Relaxed surfaces of OsAl2Re2 (I4/mmm)

Miller indices refer to the conventional cell with roughly a = 3.0 Å, c = 15.6 Å. A slab's termination, or an adsorbate's site, needn't be the most stable one. Unless it was free, the lattice is the bulk crystal's, which may come from another functional.

A (001) slab (4 Al, 2 Os and 4 Re atoms), relaxed in r2SCAN with the first 4 atoms held:
10
Lattice="3.0192 0 0 0 3.0192 0 0 0 28.197" pbc="T T F"
Os 1.51 1.51 11.832
Al 0 0 13.259
Re 1.51 1.51 14.938
Re 0 0 16.403
Re 0 0 7.326
Re 1.51 1.51 8.671
Al 0 0 10.424
Al 1.51 1.51 18.053
Os 0 0 19.536
Al 1.51 1.51 20.797

A (110) slab (12 Al, 6 Os and 12 Re atoms), relaxed in r2SCAN:
30
Lattice="4.2698 0 0 -2.1349 7.6784 0 0 0 25.1946" pbc="T T F"
Al 2.135 1.442 7.18
Al 0 6.236 7.18
Os 0 0 7.258
Re 0 3.179 7.346
Re 2.135 4.499 7.346
Os 2.135 0 9.391
Al 0 1.41 9.381
Re 2.135 3.086 9.417
Re 0 4.592 9.417
Al 2.135 6.268 9.381
Os 0 0 11.521
Al 2.135 1.421 11.541
Re 0 3.105 11.523
Re 2.135 4.573 11.523
Al 0 6.257 11.541
Os 2.135 0 13.674
Al 0 1.421 13.653
Re 2.135 3.105 13.672
Re 0 4.573 13.672
Al 2.135 6.257 13.653
Os 0 0 15.804
Al 2.135 1.41 15.814
Re 0 3.086 15.777
Re 2.135 4.592 15.777
Al 0 6.268 15.814
Re 2.135 3.179 17.848
Re 0 4.499 17.848
Os 2.135 0 17.937
Al 0 1.442 18.015
Al 2.135 6.236 18.015

A (105) slab (12 Al, 6 Os and 12 Re atoms), relaxed in r2SCAN:
30
Lattice="3.0192 0 0 -1.5096 10.7671 0 0 0 25.4378" pbc="T T F"
Al 0 6.768 6.942
Re 1.51 0.207 7.397
Al 0 2.532 7.395
Re 1.51 8.964 7.393
Os 1.51 4.778 7.536
Re 1.51 6.624 9.429
Re 0 8.737 9.443
Os 1.51 2.313 9.513
Al 0 4.327 9.522
Al 0 0.24 9.591
Re 0 6.613 11.539
Os 1.51 0.18 11.641
Al 0 2.253 11.617
Re 1.51 4.502 11.675
Al 1.51 8.864 11.719
Al 0 0.155 13.718
Re 0 4.517 13.762
Al 1.51 6.766 13.821
Os 0 8.839 13.797
Re 1.51 2.406 13.899
Al 1.51 8.779 15.846
Al 1.51 4.692 15.916
Os 0 6.706 15.925
Re 1.51 0.282 15.995
Re 0 2.395 16.009
Os 0 4.241 17.902
Re 0 0.055 18.045
Al 1.51 6.487 18.043
Re 0 8.812 18.041
Al 1.51 2.251 18.496

A (103) slab (24 Al, 12 Os and 24 Re atoms), relaxed in r2SCAN:
60
Lattice="3.0192 0 0 0 17.8289 0 0 0 30.1234" pbc="T T F"
Os 0 0.267 7.499
Al 1.51 15.93 7.858
Al 0 6.614 7.975
Re 1.51 4.517 8.335
Re 0 13.678 8.365
Re 0 2.523 8.724
Re 1.51 11.734 8.901
Al 0 9.481 9.182
Al 1.51 0.421 9.471
Os 1.51 7.485 9.758
Os 0 16.314 9.921
Al 0 5.377 10.397
Al 1.51 14.309 10.455
Re 1.51 3.107 10.782
Re 0 12.086 10.908
Re 1.51 10.044 11.434
Re 0 1.118 11.511
Al 0 7.844 11.846
Al 1.51 16.727 11.955
Os 1.51 5.849 12.407
Os 0 14.717 12.461
Al 0 3.855 12.951
Al 1.51 12.742 13.115
Re 1.51 1.674 13.516
Re 0 10.541 13.489
Re 1.51 8.512 14.032
Re 0 17.45 14.044
Al 0 6.302 14.466
Al 1.51 15.227 14.47
Os 1.51 4.287 14.996
Os 0 13.253 15.127
Al 0 2.313 15.653
Al 1.51 11.238 15.657
Re 1.51 0.09 16.079
Re 0 9.028 16.091
Re 1.51 6.999 16.635
Re 0 15.866 16.608
Al 0 4.799 17.009
Al 1.51 13.685 17.173
Os 1.51 2.823 17.663
Os 0 11.691 17.716
Al 0 0.813 18.168
Al 1.51 9.696 18.278
Re 1.51 16.422 18.613
Re 0 7.496 18.689
Re 1.51 5.454 19.215
Re 0 14.433 19.342
Al 0 3.231 19.669
Al 1.51 12.163 19.727
Os 1.51 1.226 20.202
Os 0 10.055 20.365
Al 0 17.119 20.652
Al 1.51 8.059 20.941
Re 0 5.807 21.222
Re 1.51 15.017 21.4
Re 1.51 3.862 21.758
Re 0 13.023 21.789
Al 1.51 10.926 22.149
Al 0 1.61 22.265
Os 1.51 17.273 22.625
